Relaxed surfaces of SrCuO4 (P-1)

Miller indices refer to the conventional cell with roughly a = 4.6 Å, b = 5.6 Å, c = 6.9 Å, alpha = 74.8°, beta = 85.3°, gamma = 84.3°. A slab's termination, or an adsorbate's site, needn't be the most stable one. Unless it was free, the lattice is the bulk crystal's, which may come from another functional.

A (011) slab (12 Cu, 48 O and 12 Sr atoms), relaxed in r2SCAN+U:
72
Lattice="8.7055 0 0 -4.1657 7.7709 0 0 0 27.8043" pbc="T T F"
O 2.465 0.653 6.843
O 4.734 4.536 6.841
O 1.386 1.101 7.366
O 3.653 4.982 7.362
Sr 6.059 2.54 8.015
Sr -0.378 6.425 8.015
O 7.68 0.687 8.201
O 1.243 4.574 8.204
Cu 0.608 0.191 8.844
Cu 2.877 4.076 8.844
O 5.147 0.434 8.857
O -1.289 4.319 8.859
Cu 0.278 3.655 9.445
Cu 2.547 7.541 9.443
O 4.441 3.537 9.538
O -1.994 7.422 9.539
O 1.906 3.227 10.178
O 4.175 7.111 10.176
Sr 3.6 1.411 10.578
O 6.958 2.076 10.561
Sr -2.835 5.296 10.578
O 0.521 5.964 10.561
O -0.521 2.482 10.72
O 1.747 6.37 10.719
O 6.202 3.425 12.414
O -0.234 7.311 12.415
Sr -0.268 0.601 12.547
Sr 2.001 4.487 12.546
O -1.277 3.817 12.577
O 0.992 7.703 12.579
O 3.753 2.644 12.879
O -2.683 6.527 12.877
O 1.218 2.326 13.494
O 3.488 6.211 13.494
Cu 5.378 2.238 13.66
Cu -1.058 6.122 13.66
Cu 2.766 1.735 14.145
Cu 5.035 5.619 14.144
O 6.926 1.646 14.31
O 0.49 5.53 14.31
O 4.391 1.33 14.927
O -2.045 5.213 14.925
O 0.716 0.153 15.225
O 2.985 4.04 15.227
Sr -0.293 3.369 15.258
Sr 1.976 7.256 15.257
O 1.942 0.546 15.389
O 4.211 4.432 15.39
O -0.039 1.487 17.086
O 2.229 5.375 17.085
O 1.187 1.893 17.243
Sr 4.543 2.561 17.227
O 3.455 5.781 17.243
Sr -1.892 6.446 17.227
O 6.238 0.746 17.628
O -0.198 4.63 17.626
O 3.702 0.435 18.266
O 5.972 4.32 18.267
Cu 7.866 0.316 18.361
Cu 1.43 4.201 18.359
O 2.997 3.537 18.945
O -3.439 7.422 18.948
Cu -1.169 3.781 18.96
Cu 1.1 7.666 18.96
O 0.465 3.283 19.6
O 2.734 7.169 19.603
Sr 2.086 1.432 19.789
Sr 4.354 5.317 19.789
O 6.76 2.875 20.442
O 0.322 6.756 20.439
O 5.679 3.321 20.963
O -0.757 7.204 20.962

A (001) slab (8 Cu, 32 O and 8 Sr atoms), relaxed in r2SCAN+U:
48
Lattice="5.6678 0 0 0.6238 8.9782 0 0 0 26.4285" pbc="T T F"
O 2.311 3.062 7.551
O 2.624 7.551 7.551
O 2.812 2.077 8.233
O 3.124 6.566 8.233
O 0.19 1.279 8.385
Sr 5.148 3.557 8.429
O 0.502 5.768 8.386
Sr 5.46 8.046 8.429
Cu 1.712 0.829 9.171
Cu 2.024 5.318 9.171
O 3.244 0.205 10.01
O 3.556 4.694 10.01
O 1.143 4.064 10.192
O 1.455 8.554 10.192
Cu 2.653 3.487 11.071
Cu 2.965 7.977 11.07
Sr 4.926 0.847 11.86
O 1.594 2.111 11.86
Sr 5.238 5.336 11.86
O 1.906 6.601 11.86
O 4.091 3.139 12.06
O 4.403 7.629 12.059
O 2.149 1.132 12.503
O 2.46 5.621 12.503
O 0.83 2.996 13.926
O 1.141 7.485 13.925
O 4.555 0.988 14.369
O 4.867 5.477 14.369
O 1.384 2.016 14.569
Sr 3.72 3.28 14.569
O 1.696 6.505 14.568
Sr 4.032 7.769 14.569
Cu 0.325 0.64 15.358
Cu 0.637 5.13 15.358
O 1.835 0.063 16.237
O 2.147 4.553 16.237
O 5.402 3.923 16.418
O 5.714 8.411 16.419
Cu 1.266 3.299 17.257
Cu 1.578 7.787 17.258
Sr 3.498 0.571 18
O 2.788 2.848 18.042
Sr 3.809 5.06 18
O 3.1 7.338 18.043
O 0.166 2.051 18.195
O 0.478 6.54 18.196
O 0.666 1.066 18.877
O 0.979 5.555 18.877
